Relaxed point defects in Fe2Co5 (C2/m)

Each is one defect in a periodic cell, named by the atoms that it adds and removes. Nearby atoms may have rearranged, and its site needn't be the most stable one. Unless it was free, the lattice is the bulk crystal's, which may come from another functional.

Si in place of one Fe atom (Co60Fe23Si, net moment 179.2 μB), relaxed in r2SCAN:
84
Lattice="8.0283 0 6.2415 0.9062 8.4419 -6.2465 -0.9062 8.4419 6.2465" pbc="T T T"
Co 1.789 8.443 -3.572
Co 3.592 7.042 -2.682
Co 3.592 9.845 -2.682
Fe 0.898 4.22 -1.79
Fe 0.902 7.035 -1.79
Fe 5.364 8.443 -1.797
Fe 0.902 9.852 -1.79
Fe 0.898 12.667 -1.791
Co 2.675 5.633 -0.89
Co 2.674 8.444 -0.886
Co 2.675 11.254 -0.891
Co 0.002 0.002 0.001
Co 0.008 2.811 0.005
Co 4.469 4.219 0.001
Co 0.005 5.629 0
Co 4.469 7.036 -0.005
Co 0.004 8.444 0.001
Co 4.469 9.851 -0.005
Co 0.005 11.259 0
Co 0.008 14.076 0.005
Co 1.81 1.397 0.889
Co 1.801 4.217 0.884
Co 6.266 5.631 0.884
Co 1.799 7.036 0.884
Co 6.265 8.444 0.881
Co 1.799 9.851 0.884
Co 6.266 11.256 0.884
Co 1.801 12.67 0.884
Co 1.811 15.491 0.89
Fe 3.573 2.806 1.788
Fe 3.574 5.628 1.788
Fe 8.043 7.037 1.785
Fe 3.574 8.444 1.788
Fe 8.043 9.85 1.785
Fe 3.574 11.259 1.788
Fe 3.574 14.081 1.788
Co 0.885 2.817 2.673
Co 5.35 4.22 2.672
Co 0.885 5.63 2.67
Co 5.352 7.036 2.671
Co 0.886 8.444 2.672
Co 5.352 9.851 2.671
Co 0.886 11.257 2.67
Co 5.35 12.666 2.672
Co 0.885 14.07 2.673
Co 7.147 2.813 3.569
Co 2.682 4.22 3.572
Co 7.147 5.63 3.571
Co 2.683 7.036 3.574
Co 7.149 8.444 3.571
Co 2.683 9.851 3.574
Co 7.147 11.257 3.571
Co 2.682 12.667 3.572
Co 7.146 14.075 3.569
Fe 4.461 2.818 4.456
Fe 4.457 5.636 4.462
Fe -0.007 7.036 4.46
Fe 4.46 8.443 4.455
Fe -0.007 9.851 4.459
Fe 4.457 11.251 4.462
Fe 4.461 14.069 4.456
Co 6.234 1.407 5.355
Co 6.236 4.221 5.36
Co 1.768 5.629 5.359
Co 6.233 7.037 5.36
Co 1.765 8.443 5.355
Co 6.233 9.85 5.36
Co 1.768 11.258 5.359
Co 6.236 12.666 5.36
Co 6.233 15.48 5.355
Co 3.563 4.226 6.247
Co 3.557 7.047 6.256
Co 3.557 9.84 6.256
Co 5.36 5.629 7.129
Co 5.366 8.444 7.131
Co 5.36 11.258 7.129
Fe 7.134 4.222 8.033
Fe 7.134 7.036 8.035
Si 2.677 8.444 8.044
Fe 7.134 9.851 8.034
Fe 7.134 12.665 8.033
Co 4.439 7.043 8.914
Co 4.439 9.844 8.914
Co 6.244 8.444 9.816

Si in place of one Co atom (Co59Fe24Si, net moment 180.1 μB), relaxed in r2SCAN:
84
Lattice="8.0283 0 6.2415 0.9062 8.4419 -6.2465 -0.9062 8.4419 6.2465" pbc="T T T"
Co 1.786 8.444 -3.564
Co 3.585 7.034 -2.667
Co 3.584 9.853 -2.667
Fe 0.898 4.217 -1.794
Fe 0.896 7.029 -1.789
Fe 5.365 8.443 -1.792
Fe 0.895 9.858 -1.789
Fe 0.898 12.67 -1.794
Co 2.668 5.616 -0.891
Si 2.747 8.444 -0.865
Co 2.669 11.271 -0.891
Co 0.003 0.002 0.002
Co 0.004 2.813 -0.001
Co 4.469 4.222 0.001
Co 0.003 5.628 0.001
Co 4.469 7.036 0
Co 0.009 8.443 -0.004
Co 4.469 9.85 -0.001
Co 0.003 11.259 0.001
Co 0.004 14.074 -0.001
Co 1.799 1.407 0.89
Co 1.796 4.225 0.888
Co 6.272 5.623 0.885
Co 1.803 7.041 0.876
Co 6.269 8.444 0.882
Co 1.804 9.846 0.876
Co 6.272 11.264 0.885
Co 1.796 12.662 0.888
Co 1.799 15.48 0.89
Fe 3.571 2.812 1.792
Fe 3.575 5.628 1.787
Fe 8.039 7.037 1.788
Fe 3.573 8.443 1.786
Fe 8.039 9.85 1.788
Fe 3.575 11.259 1.787
Fe 3.571 14.075 1.792
Co 0.883 2.815 2.673
Co 5.352 4.222 2.672
Co 0.883 5.631 2.672
Co 5.352 7.036 2.666
Co 0.885 8.444 2.668
Co 5.352 9.851 2.666
Co 0.883 11.256 2.672
Co 5.352 12.665 2.672
Co 0.883 14.072 2.672
Co 7.148 2.814 3.57
Co 2.683 4.223 3.574
Co 7.153 5.631 3.573
Co 2.68 7.036 3.567
Co 7.147 8.444 3.572
Co 2.68 9.851 3.567
Co 7.153 11.256 3.573
Co 2.683 12.664 3.573
Co 7.148 14.074 3.57
Fe 4.462 2.818 4.457
Fe 4.46 5.632 4.455
Fe -0.007 7.039 4.457
Fe 4.457 8.444 4.451
Fe -0.007 9.848 4.457
Fe 4.46 11.255 4.455
Fe 4.462 14.069 4.457
Co 6.232 1.408 5.36
Co 6.234 4.223 5.357
Co 1.765 5.631 5.362
Co 6.234 7.038 5.357
Co 1.766 8.444 5.36
Co 6.234 9.849 5.357
Co 1.765 11.256 5.362
Co 6.234 12.664 5.357
Co 6.232 15.479 5.36
Co 3.563 4.223 6.247
Co 3.564 7.038 6.246
Co 3.564 9.85 6.246
Co 5.36 5.633 7.13
Co 5.361 8.444 7.129
Co 5.36 11.254 7.13
Fe 7.13 4.222 8.031
Fe 7.136 7.035 8.032
Fe 2.663 8.444 8.035
Fe 7.136 9.852 8.032
Fe 7.13 12.665 8.031
Co 4.443 7.038 8.919
Co 4.443 9.849 8.919
Co 6.241 8.444 9.817
